Relaxed structures: Ia-3 La2O3(110) on P-4m2 InGaAs2(100) [zincblende (110)]

1 cell of La2O3(110) on 4 of InGaAs2(100), with [1-11] along [021]; the film is strained by +4.6% and +3.0% in the plane and −3.4% along its normal. The learned potential PET-MAD placed the film on the substrate, for up to three pairs of terminations. DFT then relaxed up to 6 Å on each side of the interface, with the rest of the substrate held and the rest of the film rigid, and the same atoms of each slab alone.

The interface (48 As, 24 Ga, 24 In, 40 La and 60 O atoms), relaxed in r2SCAN+rVV10:
196
Lattice="8.2574 5.929 0 -8.2574 5.929 0 0 0 56" pbc="T T F"
As -2.07 4.101 6.941
As 2.058 4.101 6.941
As -2.07 10.031 6.941
As 2.058 10.031 6.941
In -4.135 5.509 7.58
In -0.006 5.509 7.58
In 4.123 5.509 7.58
In -0.006 11.438 7.58
Ga -2.063 2.978 9.141
Ga 2.066 2.978 9.141
Ga -2.063 8.907 9.141
Ga 2.066 8.907 9.141
As 0 1.605 9.188
As -4.128 7.534 9.188
As 0 7.534 9.188
As 4.129 7.534 9.188
As -2.064 4.307 11.257
As 2.065 4.307 11.257
In -4.128 5.923 11.28
In 0.001 5.923 11.28
In 4.13 5.923 11.28
As -2.064 10.236 11.257
As 2.065 10.236 11.257
In 0.001 11.852 11.28
As 0 1.602 13.329
Ga -2.064 2.965 13.329
Ga 2.064 2.965 13.329
As -4.129 7.531 13.329
As 0 7.531 13.329
As 4.129 7.531 13.329
Ga -2.064 8.893 13.329
Ga 2.064 8.893 13.329
In 0 0 15.393
As -2.064 4.327 15.393
As 2.064 4.327 15.393
In -4.129 5.929 15.393
In 0 5.929 15.393
In 4.129 5.929 15.393
As -2.064 10.256 15.393
As 2.064 10.256 15.393
As 0 1.602 17.458
Ga -2.064 2.965 17.458
Ga 2.064 2.965 17.458
As -4.129 7.531 17.458
As 0 7.531 17.458
As 4.129 7.531 17.458
Ga -2.064 8.893 17.458
Ga 2.064 8.893 17.458
In 0 0 19.522
As -2.064 4.327 19.522
As 2.064 4.327 19.522
In -4.129 5.929 19.522
In 0 5.929 19.522
In 4.129 5.929 19.522
As -2.064 10.256 19.522
As 2.064 10.256 19.522
As 0 1.602 21.587
Ga -2.064 2.965 21.587
Ga 2.064 2.965 21.587
As -4.129 7.531 21.587
As 0 7.531 21.587
As 4.129 7.531 21.587
Ga -2.064 8.893 21.587
Ga 2.064 8.893 21.587
In 0 0 23.651
As -2.064 4.327 23.651
As 2.064 4.327 23.651
In -4.129 5.929 23.651
In 0 5.929 23.651
In 4.129 5.929 23.651
As -2.064 10.256 23.651
As 2.064 10.256 23.651
As 0.002 1.588 25.728
Ga -2.064 2.947 25.686
Ga 2.067 2.965 25.714
As -0.001 7.536 25.695
As 4.123 7.53 25.708
As -4.122 7.551 25.692
Ga 2.048 8.906 25.719
Ga -2.049 8.918 25.752
As -2.088 4.352 27.682
In -4.172 5.921 27.718
In 0.013 5.9 27.714
In 4.178 5.898 27.74
As 2.094 4.317 27.772
As 2.016 10.251 27.791
In -0.017 0.091 27.873
As -2.018 10.213 27.894
Ga -2.116 2.923 29.667
Ga 2.073 8.606 29.653
Ga 2.125 2.82 29.762
Ga -2.062 8.5 29.778
As -4.162 7.325 29.886
As 0.04 7.271 29.909
As 4.178 7.415 29.866
As -0.028 1.628 30.029
O -2.227 3.921 31.303
O 2.233 3.789 31.443
O 2.072 9.376 31.364
O -2.107 9.251 31.527
La 4.451 4.966 31.601
La -0.014 4.669 31.663
La 0.001 10.679 31.66
La -4.463 4.996 31.898
O 6.419 5.944 32.394
O -6.525 6.006 32.392
La -2.318 2.027 33.273
O 0.056 6.347 33.256
O 3.769 6.266 33.33
La 2.059 1.996 33.473
O -3.971 6.803 33.496
La 2.008 7.92 33.453
O -0.174 3.314 33.57
La -1.816 7.908 33.701
O 0.133 9.434 33.745
O -4.27 3.539 33.767
La 0.237 5.029 35.297
O 6.165 6.803 35.322
O 2.322 3.601 35.416
O -6.476 6.385 35.351
O -2.427 9.523 35.436
La -4.203 5.421 35.488
La 4.07 5.35 35.509
O -1.868 6.367 35.625
O 1.934 6.753 35.6
La -0.338 10.986 35.6
O -4.091 3.618 37.102
La 1.724 2.054 37.186
O -0.247 3.661 37.184
O 0.08 9.236 37.294
La -2.135 2.086 37.394
La -2.135 8.014 37.395
O -4.361 6.799 37.498
O 4.23 6.443 37.602
La 2.264 8.052 37.605
O -0.189 0.558 37.686
La -3.938 5.048 39.125
O 2.051 3.361 39.173
O -2.381 9.672 39.16
La -0.076 4.72 39.328
O -1.828 6.487 39.295
La -0.083 10.607 39.33
O 1.678 6.493 39.366
O -2.195 3.356 39.49
La 3.788 5.043 39.534
O 2.234 9.677 39.497
O 0.039 0.557 40.974
O -4.372 6.443 41.058
La -2.404 8.038 41.058
O 4.21 6.801 41.165
La 1.993 2.088 41.264
La 1.993 8.024 41.267
O -0.232 9.235 41.369
La -1.866 2.065 41.475
O 0.103 3.658 41.474
O 3.944 3.618 41.556
O 1.748 6.363 43.034
O -2.078 6.741 43.045
La 0.195 10.994 42.999
O -2.445 3.611 43.24
La -4.199 5.384 43.205
La 4.063 5.429 43.199
O 2.302 9.542 43.169
La -0.335 5.055 43.405
O 6.364 6.36 43.369
O -6.33 6.749 43.362
O 4.14 3.626 44.829
La 1.71 7.986 44.914
O -0.255 9.582 44.896
O 0.098 3.319 45.048
La -2.126 2.096 45.108
La -2.124 8.014 45.099
O 3.91 6.829 45.184
La 2.29 2.157 45.279
O -4.037 6.471 45.329
O -0.194 6.471 45.39
O -2.379 3.742 46.934
La 4.316 5.13 46.879
O 2.042 9.357 46.883
O 6.387 6.49 46.984
La -0.093 10.686 47.062
La -0.087 4.68 47.176
O -6.556 6.564 47.189
O -2.165 9.289 47.189
O 2.247 3.692 47.3
La -4.396 5.176 47.42
O -0.142 6.621 48.517
O 3.792 6.64 48.533
La -2.505 2.197 48.693
O -4.034 7.092 48.806
La 1.966 2.111 48.867
O -0.181 2.907 48.896
La 2.03 8.165 48.857
La -1.774 8.04 49.048
O -4.34 3.561 49.131
O 0.032 9.521 49.062

The strained slab of Ia-3 La2O3(110) alone (40 La and 60 O atoms), relaxed in r2SCAN+rVV10:
100
Lattice="8.2574 5.929 0 -8.2574 5.929 0 0 0 30.72" pbc="T T F"
O 1.956 9.258 6.54
La 4.407 4.958 6.596
O -2.305 3.993 6.656
La -0.077 4.57 6.758
O 6.371 6.279 6.762
La -0.051 10.593 6.775
O 2.238 3.922 6.866
La -4.566 4.867 6.915
O -2.323 9.346 6.934
O -6.641 6.188 7.029
O 0.002 6.375 8.148
La -2.384 2.064 8.227
O 3.893 6.387 8.313
La 2.077 2.032 8.439
O -4.042 6.723 8.448
La 1.957 7.936 8.483
O -0.177 3.262 8.592
La -1.909 7.897 8.742
O -4.406 3.566 8.81
O 0.08 9.49 8.813
La 0.228 4.995 10.318
O -6.493 6.332 10.342
O 6.188 6.744 10.302
O 2.305 3.589 10.471
La 4.062 5.337 10.499
La -4.225 5.393 10.499
O -2.483 9.493 10.521
O 1.899 6.681 10.638
O -1.883 6.305 10.659
La -0.343 10.966 10.686
O -4.092 3.579 12.12
La 1.723 2.015 12.203
O -0.247 3.622 12.202
O 0.08 9.197 12.311
La -2.136 2.047 12.411
La -2.136 7.975 12.412
O -4.362 6.76 12.515
O 4.229 6.404 12.619
La 2.264 8.013 12.622
O -0.19 0.519 12.704
La -3.939 5.009 14.142
O 2.051 3.322 14.191
O -2.381 9.633 14.177
La -0.077 4.68 14.345
O -1.828 6.448 14.312
La -0.084 10.568 14.348
O 1.677 6.454 14.383
O -2.196 3.317 14.507
O 2.233 9.638 14.514
La 3.788 5.004 14.551
O 0.038 0.518 15.991
O -4.373 6.404 16.075
La -2.405 7.999 16.075
O 4.209 6.762 16.183
La 1.992 2.049 16.281
La 1.992 7.984 16.285
O -0.233 9.196 16.386
La -1.867 2.026 16.493
O 0.102 3.619 16.492
O 3.943 3.579 16.573
La 0.194 10.954 18.016
O 1.747 6.324 18.052
O -2.078 6.702 18.062
La -4.2 5.345 18.222
La 4.062 5.39 18.216
O 2.301 9.503 18.186
O -2.446 3.572 18.257
La -0.336 5.016 18.422
O 6.363 6.32 18.386
O -6.331 6.71 18.379
O 4.139 3.587 19.846
La 1.709 7.947 19.931
O -0.256 9.543 19.913
La -2.127 2.057 20.125
O 0.097 3.28 20.066
La -2.125 7.975 20.116
O 3.91 6.79 20.202
La 2.29 2.118 20.296
O -4.037 6.432 20.347
O -0.195 6.431 20.407
La 4.315 5.091 21.896
O 2.041 9.318 21.9
O -2.38 3.703 21.952
O 6.387 6.451 22.001
La -0.093 10.647 22.079
La -0.087 4.641 22.193
O -6.556 6.525 22.206
O -2.166 9.25 22.206
O 2.246 3.653 22.318
La -4.397 5.136 22.437
O -0.143 6.582 23.534
O 3.791 6.601 23.55
La -2.506 2.158 23.71
O -4.035 7.053 23.823
La 1.966 2.072 23.884
O -0.182 2.868 23.913
La 2.029 8.126 23.875
O -4.34 3.522 24.148
La -1.775 8 24.065
O 0.031 9.482 24.08

The interface (48 As, 24 Ga, 24 In, 40 La and 60 O atoms), relaxed in r2SCAN+rVV10:
196
Lattice="8.2574 5.929 0 -8.2574 5.929 0 0 0 56" pbc="T T F"
As -2.07 4.101 6.924
As 2.058 4.101 6.924
As -2.07 10.031 6.924
As 2.058 10.031 6.924
In -4.135 5.509 7.562
In -0.006 5.509 7.562
In 4.123 5.509 7.562
In -0.006 11.438 7.562
Ga -2.063 2.978 9.124
Ga 2.066 2.978 9.124
Ga -2.063 8.907 9.124
Ga 2.066 8.907 9.124
As 0 1.605 9.171
As -4.128 7.534 9.171
As 0 7.534 9.171
As 4.129 7.534 9.171
As -2.064 4.307 11.24
As 2.065 4.307 11.24
As -2.064 10.236 11.24
As 2.065 10.236 11.24
In -4.128 5.923 11.263
In 0.001 5.923 11.263
In 4.13 5.923 11.263
In 0.001 11.852 11.263
As 0 1.602 13.312
Ga -2.064 2.965 13.312
Ga 2.064 2.965 13.312
As -4.129 7.531 13.312
As 0 7.531 13.312
As 4.129 7.531 13.312
Ga -2.064 8.893 13.312
Ga 2.064 8.893 13.312
In 0 0 15.376
As -2.064 4.327 15.376
As 2.064 4.327 15.376
In -4.129 5.929 15.376
In 0 5.929 15.376
In 4.129 5.929 15.376
As -2.064 10.256 15.376
As 2.064 10.256 15.376
As 0 1.602 17.441
Ga -2.064 2.965 17.441
Ga 2.064 2.965 17.441
As -4.129 7.531 17.441
As 0 7.531 17.441
As 4.129 7.531 17.441
Ga -2.064 8.893 17.441
Ga 2.064 8.893 17.441
In 0 0 19.505
As -2.064 4.327 19.505
As 2.064 4.327 19.505
In -4.129 5.929 19.505
In 0 5.929 19.505
In 4.129 5.929 19.505
As -2.064 10.256 19.505
As 2.064 10.256 19.505
As 0 1.602 21.569
Ga -2.064 2.965 21.569
Ga 2.064 2.965 21.569
As -4.129 7.531 21.569
As 0 7.531 21.569
As 4.129 7.531 21.569
Ga -2.064 8.893 21.569
Ga 2.064 8.893 21.569
In 0 0 23.634
As -2.064 4.327 23.634
As 2.064 4.327 23.634
In -4.129 5.929 23.634
In 0 5.929 23.634
In 4.129 5.929 23.634
As -2.064 10.256 23.634
As 2.064 10.256 23.634
Ga -2.083 2.928 25.642
As 0.01 1.595 25.716
Ga 2.086 2.963 25.689
As -4.12 7.523 25.7
As -0.008 7.535 25.687
As 4.109 7.513 25.719
Ga -2.06 8.913 25.707
Ga 2.049 8.911 25.716
As 2.087 4.321 27.736
As -2.129 4.367 27.652
In 0.014 5.875 27.698
In 0.007 0.042 27.829
In 4.153 5.917 27.801
In -4.217 5.989 27.813
As -2.033 10.242 27.789
As 2.036 10.221 27.831
Ga -2.074 2.555 29.234
Ga 1.975 8.541 29.701
Ga -2.036 8.604 29.67
Ga 2.098 2.93 29.783
As -0.032 7.214 29.886
As -0.014 1.602 30.014
As 4.171 7.418 30.019
As -4.17 7.453 29.96
O 2.121 3.879 31.417
O 1.885 9.299 31.41
O -1.945 9.401 31.353
La -4.454 4.832 31.639
La -0.156 4.736 31.826
La -0.025 10.808 31.881
La 4.424 4.82 31.983
O -2.287 5.567 32.218
O -6.191 6.017 32.478
O 6.373 6.02 32.481
La -1.873 7.655 33.309
O -0.239 3.108 33.48
O -4.22 3.468 33.501
La 2.038 2.163 33.585
O 0.259 6.227 33.557
La 2.011 8.054 33.613
O 4.318 3.155 33.695
O 3.715 6.31 33.742
O -0.117 9.351 33.772
La -2.408 1.826 33.854
O -6.151 6.381 35.348
O -2.294 6.434 35.34
La -0.336 4.747 35.399
O 1.868 3.563 35.639
La -4.214 4.835 35.552
La 4.087 4.785 35.597
O 6.279 6.005 35.557
O 2.163 9.157 35.764
La 0.204 10.759 35.782
O -2.236 3.302 35.862
La 2.271 1.827 37.312
O 3.824 6.458 37.348
O -0.002 6.079 37.358
O 4.378 3.278 37.483
La -2.123 7.436 37.518
La 6.139 7.391 37.513
O -0.369 9.209 37.554
O 0.183 0.532 37.682
O -4.254 6.072 37.675
La 1.741 7.765 37.718
O 1.829 3.23 39.242
O -2.015 3.274 39.16
La 3.8 4.837 39.244
O 2.156 9.514 39.352
La -0.059 4.806 39.452
La -0.059 10.735 39.453
O 5.972 6.021 39.556
La -3.917 4.768 39.663
O 1.887 6.333 39.744
O -1.951 6.377 39.66
La -1.862 1.843 41.183
O 4.127 3.53 41.231
O -0.305 9.078 41.218
O 0.248 0.405 41.353
La 2 2.172 41.386
O -4.504 6.327 41.424
La 1.993 8.143 41.388
O -0.119 3.535 41.547
O -3.947 3.144 41.554
La -2.393 7.777 41.592
O 2.115 6.335 43.031
O 5.961 6.378 43.116
La -0.328 10.711 43.116
O -1.972 6.02 43.223
La -4.188 4.797 43.325
La 4.069 4.804 43.322
O 1.844 9.514 43.427
O 2.179 3.233 43.532
La 0.21 4.827 43.533
O -2.238 9.203 43.613
La 2.27 7.737 45.039
O 0.025 0.176 45.092
O -4.444 6.472 45.071
O -3.858 3.275 45.185
O -0.367 3.259 45.246
La -2.093 7.39 45.221
La 6.124 7.452 45.224
La 1.714 1.853 45.394
O 4.006 6.042 45.419
O 0.168 6.436 45.391
O -1.919 9.217 46.904
O 1.858 9.218 46.901
La -4.405 4.87 46.983
O 2.104 3.571 47.128
La -0.029 10.774 47.242
La -0.15 4.814 47.29
O -2.287 6.071 47.271
O 6.292 6.402 47.406
La 4.303 4.791 47.488
O -6.321 6.41 47.585
O 0.316 6.571 48.691
O -3.983 3.423 48.756
La -1.764 7.916 48.803
O -0.294 2.914 48.883
La 1.982 8.1 48.923
La 2.017 2.264 48.991
O 3.817 6.475 48.964
O -4.017 8.784 49.085
La -2.469 1.87 49.154
O -0.019 9.457 49.166

The strained slab of Ia-3 La2O3(110) alone (40 La and 60 O atoms), relaxed in r2SCAN+rVV10:
100
Lattice="8.2574 5.929 0 -8.2574 5.929 0 0 0 30.72" pbc="T T F"
O -1.976 9.289 6.535
O 1.902 9.222 6.599
La -4.565 4.801 6.665
O 2.119 4.022 6.808
La -0.048 4.795 6.831
La -0.093 10.611 6.836
O -2.311 5.726 6.921
La 4.437 4.716 6.982
O 6.379 6.203 7.121
O -6.206 6.2 7.163
La -1.915 7.677 8.267
O -0.305 3.191 8.384
La 2.011 2.248 8.515
O -4.157 3.522 8.49
O 0.222 6.282 8.508
La 2.026 8.069 8.617
O 4.312 3.156 8.736
O 3.805 6.333 8.706
La -2.384 1.78 8.808
O -0.116 9.404 8.801
O -6.132 6.359 10.293
La -0.362 4.765 10.393
O -2.296 6.378 10.355
O 6.293 6.007 10.493
O 1.837 3.585 10.639
La -4.199 4.828 10.582
La 4.064 4.799 10.581
O 2.187 9.171 10.784
La 0.227 10.768 10.778
O -2.198 3.277 10.855
La 2.269 1.836 12.295
O -0.003 6.088 12.341
O 3.822 6.467 12.331
O 4.376 3.287 12.465
La -2.125 7.445 12.501
La 6.137 7.4 12.495
O -0.371 9.218 12.536
O 0.181 0.541 12.665
O -4.256 6.081 12.658
La 1.739 7.774 12.701
O -2.017 3.283 14.143
O 1.828 3.24 14.225
La 3.798 4.846 14.226
O 2.155 9.523 14.334
La -0.061 4.815 14.434
La -0.061 10.744 14.435
O 5.97 6.03 14.538
La -3.919 4.777 14.646
O -1.953 6.386 14.642
O 1.885 6.343 14.727
La -1.864 1.853 16.165
O 4.126 3.539 16.214
O -0.306 9.087 16.201
O 0.247 0.414 16.336
La 1.998 2.181 16.368
O -4.505 6.336 16.407
La 1.991 8.152 16.371
O -3.949 3.153 16.537
O -0.121 3.545 16.53
La -2.395 7.786 16.574
O 2.113 6.344 18.014
O 5.959 6.387 18.098
La -0.33 10.72 18.099
O -1.973 6.029 18.206
La -4.19 4.806 18.308
La 4.067 4.813 18.305
O 1.842 9.524 18.409
O 2.177 3.242 18.515
La 0.208 4.836 18.516
O -2.239 9.212 18.596
La 2.268 7.746 20.022
O 0.023 0.185 20.074
O -4.445 6.481 20.053
La -2.135 1.533 20.207
O -3.859 3.284 20.168
O -0.369 3.268 20.228
La -2.095 7.399 20.204
La 1.712 1.862 20.376
O 4.005 6.051 20.401
O 0.166 6.445 20.373
O -1.921 9.226 21.887
O 1.857 9.227 21.884
La -4.407 4.88 21.966
O 2.102 3.58 22.111
La -0.031 10.783 22.224
La -0.152 4.823 22.273
O -2.289 6.08 22.254
O 6.29 6.411 22.389
La 4.302 4.8 22.471
O -6.323 6.419 22.567
O -3.984 3.432 23.738
O 0.315 6.58 23.674
La -1.766 7.926 23.786
O -0.296 2.924 23.866
O 3.815 6.484 23.946
La 1.98 8.109 23.906
La 2.016 2.273 23.974
La -2.47 1.879 24.137
O -4.019 8.793 24.068
O -0.02 9.467 24.148

The interface (48 As, 24 Ga, 24 In, 40 La and 60 O atoms), relaxed in r2SCAN+rVV10:
196
Lattice="8.2574 5.929 0 -8.2574 5.929 0 0 0 56" pbc="T T F"
As -0.004 1.472 6.74
As -4.132 7.401 6.74
As -0.004 7.401 6.74
As 4.125 7.401 6.74
Ga -2.068 2.571 7.509
Ga 2.061 2.571 7.509
Ga -2.068 8.5 7.509
Ga 2.061 8.5 7.509
In 0.001 0.029 8.975
In -4.128 5.958 8.975
In 0.001 5.958 8.975
In 4.13 5.958 8.975
As -2.065 4.346 9.17
As 2.063 4.346 9.17
As -2.065 10.274 9.17
As 2.063 10.274 9.17
As 0.002 1.565 11.146
As -4.127 7.494 11.146
As 0.002 7.494 11.146
As 4.131 7.494 11.146
Ga -2.063 2.944 11.211
Ga 2.066 2.944 11.211
Ga -2.063 8.873 11.211
Ga 2.066 8.873 11.211
In 0 0 13.247
As -2.064 4.327 13.247
As 2.064 4.327 13.247
In -4.129 5.929 13.247
In 0 5.929 13.247
In 4.129 5.929 13.247
As -2.064 10.256 13.247
As 2.064 10.256 13.247
As 0 1.602 15.311
Ga -2.064 2.965 15.311
Ga 2.064 2.965 15.311
As -4.129 7.531 15.311
As 0 7.531 15.311
As 4.129 7.531 15.311
Ga -2.064 8.893 15.311
Ga 2.064 8.893 15.311
In 0 0 17.376
As -2.064 4.327 17.376
As 2.064 4.327 17.376
In -4.129 5.929 17.376
In 0 5.929 17.376
In 4.129 5.929 17.376
As -2.064 10.256 17.376
As 2.064 10.256 17.376
As 0 1.602 19.44
Ga -2.064 2.965 19.44
Ga 2.064 2.965 19.44
As -4.129 7.531 19.44
As 0 7.531 19.44
As 4.129 7.531 19.44
Ga -2.064 8.893 19.44
Ga 2.064 8.893 19.44
In 0 0 21.504
As -2.064 4.327 21.504
As 2.064 4.327 21.504
In -4.129 5.929 21.504
In 0 5.929 21.504
In 4.129 5.929 21.504
As -2.064 10.256 21.504
As 2.064 10.256 21.504
As 0 1.602 23.569
Ga -2.064 2.965 23.569
Ga 2.064 2.965 23.569
As -4.129 7.531 23.569
As 0 7.531 23.569
As 4.129 7.531 23.569
Ga -2.064 8.893 23.569
Ga 2.064 8.893 23.569
As -2.063 4.342 25.6
As 2.061 4.339 25.604
In 4.128 5.934 25.635
As -2.066 10.266 25.609
As 2.068 10.3 25.58
In -0.008 0.023 25.661
In -4.111 5.974 25.692
In -0.011 5.956 25.661
Ga -2.055 2.98 27.635
Ga 2.096 2.96 27.633
Ga 2.037 8.93 27.6
As -0.039 7.573 27.743
As 4.107 7.579 27.668
Ga -2.078 9.024 27.73
As 0.023 1.612 27.752
As -4.089 7.53 27.842
In -0.005 5.702 29.578
In 4.056 5.875 29.628
As 2.081 4.238 29.694
In -4.124 5.602 29.695
As 2.051 10.075 29.723
In 0.077 11.709 29.715
As -2.028 4.133 29.766
As -2.093 10.304 29.82
O 0.005 6.423 31.585
O 3.959 6.855 31.575
O 0.176 0.83 31.705
O -4.202 6.338 31.739
La -2.084 1.734 31.829
La 2.392 2.066 31.785
La -2.07 7.779 31.829
La 1.708 8.02 32.055
O 4.366 3.134 32.462
O -0.35 9.097 32.48
O -2.011 3.458 33.362
O 1.742 3.438 33.489
La 3.851 5.085 33.463
La -0.065 5.051 33.629
O 2.219 9.827 33.626
La 0.004 10.975 33.643
O 6.034 6.33 33.748
La -3.891 5.019 33.853
O -1.946 6.556 33.928
O 1.889 6.599 33.961
La -1.828 2.135 35.454
O 4.105 3.89 35.505
O -0.277 9.405 35.523
O 0.26 0.719 35.6
O -4.506 6.629 35.61
La 1.992 8.457 35.649
La 2.006 2.465 35.672
O -3.927 3.47 35.789
O -0.141 3.846 35.778
La -2.4 8.092 35.777
O 2.105 6.653 37.269
O 5.95 6.696 37.351
La -0.336 11.019 37.353
O -1.98 6.342 37.461
La -4.196 5.121 37.562
La 4.062 5.121 37.561
O 1.835 9.835 37.665
O 2.169 3.55 37.769
La 0.204 5.159 37.772
O -2.25 9.522 37.853
O -0.009 0.468 39.34
O -4.441 6.778 39.327
La 2.258 8.083 39.292
La -2.137 1.826 39.495
O -3.888 3.593 39.462
O -0.383 3.6 39.533
La -2.144 7.713 39.497
La 1.728 2.15 39.701
O 4.002 6.391 39.657
O 0.173 6.783 39.663
O -2.022 9.521 41.141
La -4.465 5.145 41.225
O 1.824 9.478 41.225
O 2.149 3.907 41.332
La -0.067 5.13 41.434
La -0.068 11.052 41.431
O -2.293 6.341 41.536
La 4.331 5.1 41.642
O 6.3 6.694 41.641
O -6.374 6.653 41.723
O -0.313 3.469 43.201
O -4.138 3.848 43.212
La -1.866 8.1 43.166
O 0.241 6.648 43.336
La 2.002 2.536 43.366
O 3.752 6.646 43.407
La 1.998 8.42 43.372
O 4.304 3.466 43.535
O -0.133 9.784 43.528
La -2.396 2.162 43.572
O -6.178 6.662 44.996
La -0.351 5.092 45.081
O -2.315 6.688 45.063
O 6.295 6.354 45.215
La -4.185 5.12 45.266
La 4.07 5.132 45.275
O 1.85 3.935 45.351
La 0.23 11.121 45.446
O 2.16 9.506 45.496
O -2.255 3.577 45.557
La 2.255 2.236 47.046
O -0.019 6.463 47.05
O 3.817 6.777 47.101
O 4.327 3.596 47.151
La -2.153 7.792 47.229
La -2.147 1.786 47.343
O -4.226 6.396 47.356
O -0.359 9.6 47.356
O 0.186 0.798 47.467
La 1.801 8.211 47.587
O -2.202 3.728 48.684
O 1.732 3.746 48.7
La 3.692 5.233 48.86
La -0.03 5.272 49.024
O 2.163 10.127 48.973
La -0.094 11.075 49.034
O 6.016 5.942 49.063
La -3.835 5.146 49.215
O -2.029 6.627 49.229
O 1.857 6.596 49.298
